Relaxed structures from a DFT study of the aqueous equilibrium HSO4⁻ ⇌ SO4²⁻ + H⁺; ligand, in any protonation state: sulfate

They can include metastable forms and fragments. Learned potentials proposed many of the starting structures.

A dissolved species (4 O and 1 S atoms, charge -2, singlet), relaxed in B3LYP-D4 in a continuum of water:
5
pbc="F F F"
O -0.568 0.631 -1.228
S 0 0 0
O 0.264 1.053 1.024
O -0.974 -0.991 0.545
O 1.277 -0.694 -0.341

A dissolved species with 12 outer waters (24 H, 16 O and 1 S atoms, charge -2, singlet), relaxed in B3LYP-D4 in a continuum of water:
41
pbc="F F F"
O -1.791 0.446 -0.938
S -1.173 -0.283 0.194
O -1.416 0.484 1.455
O -1.752 -1.64 0.319
O 0.303 -0.395 -0.022
O 1.157 -0.565 -3.773
H 1.258 -1.311 -3.137
H 1.303 0.227 -3.206
O -1.627 -0.691 -3.495
H -0.664 -0.619 -3.693
H -1.719 -0.241 -2.626
O 1.498 1.403 -1.816
H 1.147 0.759 -1.162
H 0.838 2.126 -1.768
O -3.391 2.469 1.334
H -3.082 3.029 0.607
H -2.734 1.74 1.369
O -0.585 -2.966 2.563
H -1.008 -2.59 1.764
H -0.306 -2.173 3.065
O 0.158 2.835 1.558
H 1.018 2.376 1.621
H -0.473 2.086 1.619
O -0.719 3.076 -1.135
H -0.368 3.145 -0.22
H -1.195 2.218 -1.129
O 1.167 -2.482 -1.712
H 0.948 -1.781 -1.06
H 0.29 -2.882 -1.901
O 2.068 0.637 1.841
H 1.5 0.265 1.128
H 1.595 0.356 2.651
O 4.568 -0.506 1.683
H 3.676 -0.084 1.737
H 5.138 0.176 1.298
O -1.574 -3.13 -2.089
H -1.662 -2.367 -2.707
H -1.719 -2.716 -1.212
O 0.092 -0.372 3.608
H -0.238 -0.045 4.458
H -0.524 -0.012 2.927

A dissolved species with 12 outer waters (24 H, 16 O and 1 S atoms, charge -2, singlet), relaxed in B3LYP-D4 in a continuum of water:
41
pbc="F F F"
O -2.082 -0.162 -1.199
S -1.154 -0.593 -0.124
O -0.337 0.569 0.313
O -1.926 -1.101 1.049
O -0.277 -1.678 -0.637
O -0.623 1.073 -3.321
H -0.046 1.63 -2.752
H -1.228 0.654 -2.673
O -0.493 -0.773 3.582
H 0.321 -0.332 3.251
H -1.016 -0.914 2.769
O 1.199 -1.066 -2.901
H 0.702 -1.371 -2.108
H 0.625 -0.346 -3.247
O 1.589 0.604 2.273
H 0.909 0.637 1.563
H 2.305 0.061 1.868
O -1.215 -3.741 1.859
H -0.257 -3.694 1.68
H -1.537 -2.862 1.569
O -3.243 2.27 -0.416
H -3.347 2.021 0.529
H -2.877 1.447 -0.81
O -3.378 1.044 2.143
H -2.794 1.44 2.808
H -2.886 0.252 1.825
O 3.1 0.368 -1.591
H 2.474 -0.188 -2.13
H 3.903 0.449 -2.127
O -1.215 4.138 -0.888
H -0.415 3.617 -1.08
H -1.912 3.468 -0.696
O 3.413 -0.967 0.87
H 2.817 -1.748 0.831
H 3.333 -0.536 -0.011
O 1.515 -3.042 0.861
H 0.874 -2.545 0.293
H 1.804 -3.791 0.317
O 0.996 2.257 -1.337
H 0.522 1.645 -0.724
H 1.855 1.807 -1.483

A dissolved species with 12 outer waters (24 H, 16 O and 1 S atoms, charge -2, singlet), relaxed in B3LYP-D4 in a continuum of water:
41
pbc="F F F"
O -0.454 0.786 -1.906
S 0.292 0.111 -0.82
O 0.706 1.092 0.213
O -0.57 -0.942 -0.205
O 1.515 -0.542 -1.382
O -1.346 -1.221 -3.75
H -0.637 -1.872 -3.56
H -1.122 -0.472 -3.16
O 2.756 -2.252 0.421
H 3.651 -2.49 0.135
H 2.408 -1.656 -0.282
O 0.903 -2.798 -2.938
H 0.634 -3.319 -2.152
H 1.235 -1.973 -2.521
O -3.246 -0.38 0.473
H -2.349 -0.651 0.177
H -3.077 -0.01 1.369
O 3.897 0.882 -1.403
H 4.277 0.729 -2.28
H 3.04 0.399 -1.418
O -1.289 2.742 1.193
H -0.518 2.204 0.894
H -1.933 2.626 0.455
O 2.237 -0.131 2.258
H 1.785 0.408 1.574
H 2.577 -0.898 1.75
O -2.86 1.973 -0.998
H -2.048 1.641 -1.439
H -3.177 1.177 -0.512
O -2.327 0.748 2.9
H -1.963 1.509 2.393
H -1.595 0.088 2.904
O 0.29 -3.61 -0.25
H -0.117 -2.715 -0.231
H 1.2 -3.429 0.055
O -0.57 5.383 1.485
H -0.84 4.437 1.389
H -1.069 5.704 2.251
O -0.365 -1.21 2.595
H 0.55 -0.868 2.7
H -0.481 -1.201 1.621
